Relaxed structures from a DFT study of interstitial F in amorphous Ga2O3

They can include metastable forms and reference structures, such as a clean host or a free molecule. Learned potentials proposed many of the starting structures, and made any amorphous part.

A periodic cell (FGa72O108, charge -1), relaxed in r2SCAN:
181
Lattice="12.8044 0 0 0 12.8044 0 0 0 12.8044" pbc="T T T"
Ga 0.49 2.92 0.006
O 8.56 9.383 0.011
O 0.22 11.745 0.04
Ga 8.006 1.783 0.112
O 6.197 1.299 0.185
O 10.34 12.077 0.168
Ga 2.901 7.648 0.309
O 11.555 2.098 0.434
O 5.562 10.909 0.377
Ga 1.925 12.637 0.545
Ga 11.781 0.272 0.748
O 11.806 8.816 0.743
Ga 8.768 11.157 0.744
O 4.363 6.364 0.833
O 3.696 2.568 0.861
Ga 9.959 8.627 1.039
Ga 7.298 4.982 1.107
O 4.044 8.901 1.134
Ga 12.602 7.216 1.233
O 2.421 10.901 1.264
Ga 5.367 2.273 1.548
O 1.583 7.383 1.536
O 0.977 3.321 1.772
O 8.493 1.656 1.916
O 6.876 6.624 1.864
O 5.919 4.025 1.985
Ga 5.144 7.612 2.014
O 9.719 10.191 2.131
O 7.506 11.725 2.087
O 2.071 0.693 2.18
O 8.92 4.638 2.241
Ga 5.995 10.7 2.164
O 11.791 5.827 2.333
Ga 2.484 2.478 2.547
O 12.167 0.218 2.596
O 9.52 7.61 2.683
O 6.382 8.982 2.658
Ga 0.379 4.666 2.809
Ga 2.956 10.572 2.942
O 5.735 1.168 2.968
Ga 10.09 5.891 3.033
Ga 7.72 7.76 3
Ga 9.074 2.996 3.051
Ga 7.597 0.474 3.175
Ga 4.725 4.88 3.19
O 4.619 11.36 3.211
Ga 1.652 7.684 3.439
O 12.748 8.326 3.424
O 3.478 3.654 3.455
O 1.603 5.836 3.567
O 4.671 6.72 3.639
Ga 0.968 0.269 3.707
O 3.037 8.884 3.723
Ga 9.537 10.764 3.824
O 9.387 12.618 3.766
Ga 10.998 0.663 3.966
O 10.523 2.465 4.1
O 1.745 11.404 4.101
Ga 4.963 0.004 4.403
O 7.85 2.382 4.401
O 0.189 3.846 4.414
O 1.886 1.708 4.456
O 5.862 4.484 4.72
O 10.015 5.189 4.718
O 6.782 12.521 4.726
O 7.464 7.258 4.763
Ga 12.188 9.223 4.862
O 8.2 10.156 5.021
O 10.944 10.593 4.978
O 12.367 0.254 5.156
Ga 3.934 8.079 5.205
Ga 6.158 2.768 5.254
O 4.793 1.618 5.448
Ga 1.22 5.589 5.356
Ga 11.489 3.815 5.469
Ga 6.274 6.025 5.561
O 2.048 7.287 5.641
O 5.484 9.276 5.606
Ga 7.233 8.784 5.821
O 10.86 8.283 5.923
Ga 2.12 10.956 5.869
O 3.858 12.079 5.879
Ga 8.772 2.097 6.04
Ga 1.53 2.68 5.966
O 12.325 5.592 6.087
O 0.719 9.619 6.052
Ga 7.697 11.716 6.103
Ga 9.135 5.149 6.341
O 8.933 0.352 6.446
O 2.185 4.427 6.373
O 4.839 6.819 6.359
O 3.172 9.472 6.521
O 9.892 3.443 6.571
O 12.593 2.801 6.71
O 7.161 2.68 6.871
O 7.478 5.601 6.907
Ga 10.373 9.849 6.857
Ga 12.373 12.441 6.888
Ga 4.02 0.833 6.976
Ga 11.521 6.944 6.965
Ga 4.795 10.256 7.119
O 1.37 12.013 7.229
Ga 1.625 8.386 7.273
O 6.267 11.393 7.293
O 2.568 1.889 7.397
O 7.731 8.296 7.526
O 8.863 10.887 7.473
O 11.626 10.951 7.61
O 10.103 6.01 7.664
O 11.164 0.706 7.872
Ga 2.587 5.15 8.039
O 12.775 7.694 8.044
Ga 4.645 7.245 8.149
O 2.832 6.964 8.247
Ga 9.508 12.619 8.223
O 5.268 0.944 8.338
Ga 11.949 2.318 8.375
O 4.019 4.034 8.41
F 3.829 11.352 8.397
Ga 6.774 2.025 8.554
Ga 7.632 6.667 8.629
O 5.062 8.949 8.58
O 10.279 9.142 8.695
Ga 8.416 9.466 8.934
O 7.868 0.543 8.956
O 1.835 9.416 8.972
Ga 1.778 11.288 8.952
Ga 6.388 12.133 9.03
Ga 2.319 2.631 9.146
O 5.813 6.216 9.148
O 0.631 1.852 9.335
O 10.731 3.268 9.325
O 1.54 4.391 9.342
Ga 10.216 5.006 9.274
O 8.404 5.198 9.494
Ga 11.392 10.584 9.484
Ga 5.263 4.44 9.622
O 7.01 10.463 9.794
O 6.675 3.28 9.893
Ga 12.303 7.745 9.854
O 0.129 11.593 9.871
O 9.877 11.668 9.854
O 2.297 12.752 9.92
O 8.195 7.897 9.993
O 11.166 6.316 10.169
Ga 5.555 9.4 10.361
O 1.057 6.996 10.467
Ga 2.401 8.48 10.499
Ga 0.446 0.496 10.62
O 3.5 2.291 10.603
O 5.482 12.557 10.619
Ga 3.773 0.443 10.801
O 11.954 9.318 10.799
O 11.431 0.924 10.871
Ga 0.858 5.203 11.017
O 3.898 9.925 10.965
Ga 7.919 4.382 11.117
Ga 9.783 0.001 11.313
Ga 10.852 2.702 11.367
O 12.419 3.781 11.404
O 4.762 4.708 11.376
O 3.487 7.224 11.367
O 9.143 1.756 11.498
O 9.813 4.384 11.55
O 6.08 8.175 11.653
Ga 7.953 7.781 11.835
Ga 5.189 6.488 11.927
Ga 10.763 5.9 11.974
Ga 3.522 3.504 12.078
O 7.139 5.925 12.076
O 1.203 1.258 12.238
O 1.719 9.127 12.153
O 8.012 12.291 12.212
O 1.921 4.304 12.25
Ga 6.182 12.381 12.308
Ga 0.059 9.919 12.379
O 3.528 12.44 12.43
O 12.453 6.105 12.584
O 7.552 3.561 12.74
O 9.574 7.08 12.727
Ga 3.746 10.462 12.753

A periodic cell (FGa72O108, charge -1), relaxed in HSE06:
181
Lattice="12.8044 0 0 0 12.8044 0 0 0 12.8044" pbc="T T T"
O 8.562 9.35 0.041
O 0.2 11.727 0.057
O 6.244 1.29 0.203
Ga 8.019 1.843 0.154
O 10.319 12.089 0.199
Ga 2.905 7.653 0.306
O 11.563 2.099 0.423
O 5.543 10.951 0.393
Ga 1.903 12.623 0.543
O 11.805 8.787 0.74
Ga 11.768 0.273 0.752
O 3.72 2.563 0.823
O 4.37 6.376 0.812
Ga 8.768 11.127 0.754
Ga 7.293 4.994 1.126
Ga 9.962 8.603 1.055
O 4.044 8.904 1.127
Ga 12.612 7.188 1.207
O 2.428 10.903 1.27
Ga 5.37 2.269 1.55
O 1.584 7.369 1.529
O 0.981 3.342 1.755
O 8.488 1.673 1.949
O 6.869 6.628 1.87
O 5.924 4.019 1.995
Ga 5.138 7.613 2.009
O 9.715 10.171 2.148
O 7.508 11.718 2.08
O 2.052 0.703 2.164
Ga 5.988 10.707 2.168
O 8.914 4.639 2.263
O 11.795 5.829 2.336
Ga 2.48 2.483 2.514
O 12.162 0.238 2.596
O 6.378 8.985 2.643
O 9.502 7.592 2.683
Ga 0.379 4.665 2.817
O 5.731 1.146 2.953
Ga 10.095 5.887 3.037
Ga 7.707 7.763 3.003
Ga 2.955 10.579 2.95
Ga 9.052 3.009 3.092
Ga 7.589 0.461 3.17
Ga 4.731 4.877 3.199
O 4.617 11.36 3.222
O 3.49 3.639 3.414
Ga 1.65 7.689 3.426
O 12.762 8.348 3.442
O 1.587 5.844 3.578
O 4.655 6.715 3.618
Ga 0.964 0.276 3.705
O 3.035 8.885 3.719
Ga 9.544 10.764 3.835
O 9.388 12.614 3.772
Ga 10.991 0.671 3.963
O 10.509 2.463 4.111
O 1.749 11.416 4.106
Ga 4.964 0.016 4.407
O 7.833 2.409 4.434
O 0.174 3.834 4.406
O 1.874 1.713 4.451
O 5.854 4.501 4.739
O 10.017 5.189 4.722
O 6.779 12.521 4.72
O 7.448 7.272 4.765
Ga 12.203 9.229 4.884
O 8.199 10.164 5.027
O 10.941 10.582 4.994
O 12.356 0.247 5.15
Ga 3.931 8.097 5.208
Ga 6.158 2.803 5.306
Ga 1.23 5.613 5.368
O 4.812 1.634 5.453
Ga 11.484 3.823 5.463
Ga 6.279 6.035 5.581
O 2.06 7.299 5.647
O 5.487 9.286 5.615
Ga 7.233 8.793 5.825
O 10.88 8.288 5.943
Ga 2.132 10.973 5.875
O 3.84 12.124 5.872
Ga 1.511 2.689 5.952
Ga 8.759 2.103 6.058
O 12.332 5.601 6.071
O 0.736 9.625 6.065
Ga 7.687 11.72 6.102
O 2.173 4.42 6.357
Ga 9.148 5.153 6.351
O 4.852 6.848 6.354
O 8.898 0.361 6.461
O 3.18 9.488 6.518
O 9.89 3.443 6.567
O 12.579 2.807 6.707
O 7.167 2.698 6.905
O 7.5 5.625 6.91
Ga 10.375 9.848 6.87
Ga 12.359 12.424 6.875
Ga 4.025 0.863 6.973
Ga 11.539 6.942 6.97
Ga 4.806 10.233 7.144
O 1.355 12.014 7.229
Ga 1.638 8.383 7.28
O 6.26 11.398 7.292
O 2.57 1.916 7.403
O 7.734 8.312 7.529
O 8.863 10.893 7.47
O 11.635 10.94 7.621
O 10.132 5.995 7.665
O 11.138 0.686 7.85
Ga 2.669 5.093 8.015
O 12.783 7.695 8.052
O 2.836 6.928 8.232
Ga 4.641 7.228 8.15
Ga 9.489 12.61 8.229
O 5.275 0.95 8.335
Ga 11.891 2.305 8.342
O 4.212 4.146 8.251
F 3.829 11.345 8.398
Ga 6.773 2.032 8.579
Ga 7.644 6.7 8.642
O 5.047 8.937 8.586
O 10.267 9.155 8.698
Ga 8.411 9.485 8.937
Ga 1.77 11.295 8.946
O 7.859 0.544 8.97
O 1.848 9.417 8.977
Ga 6.375 12.142 9.027
Ga 2.234 2.522 9.168
O 5.844 6.272 9.174
O 0.549 1.814 9.323
O 10.708 3.259 9.321
O 1.651 4.329 9.342
Ga 10.216 5.002 9.279
O 8.414 5.233 9.505
Ga 11.388 10.574 9.49
Ga 5.31 4.48 9.594
O 6.986 10.465 9.775
O 6.702 3.303 9.902
Ga 12.322 7.723 9.861
O 0.138 11.572 9.895
O 9.882 11.667 9.856
O 2.29 12.798 9.864
O 8.206 7.925 10.002
O 11.171 6.308 10.168
Ga 5.548 9.393 10.359
O 1.067 6.959 10.462
Ga 2.404 8.486 10.506
Ga 0.397 0.476 10.627
O 3.495 2.282 10.567
O 5.477 12.572 10.625
Ga 3.76 0.431 10.79
O 11.965 9.301 10.791
O 11.393 0.9 10.889
Ga 0.883 5.167 10.991
O 3.898 9.922 10.977
Ga 7.925 4.407 11.121
O 4.752 4.722 11.334
Ga 9.745 12.78 11.335
Ga 10.849 2.685 11.368
O 12.431 3.759 11.371
O 3.488 7.237 11.364
O 9.134 1.737 11.544
O 9.819 4.372 11.54
O 6.085 8.179 11.646
Ga 7.957 7.783 11.838
Ga 5.189 6.497 11.912
Ga 3.536 3.499 12.039
Ga 10.765 5.891 11.967
O 7.136 5.937 12.077
O 1.177 1.238 12.223
O 1.927 4.271 12.23
O 1.703 9.109 12.153
O 8.018 12.185 12.168
Ga 6.215 12.384 12.296
Ga 0.05 9.903 12.382
O 3.478 12.423 12.398
O 12.452 6.068 12.581
O 7.559 3.596 12.749
O 9.582 7.065 12.723
Ga 0.491 2.914 12.797
Ga 3.751 10.472 12.758
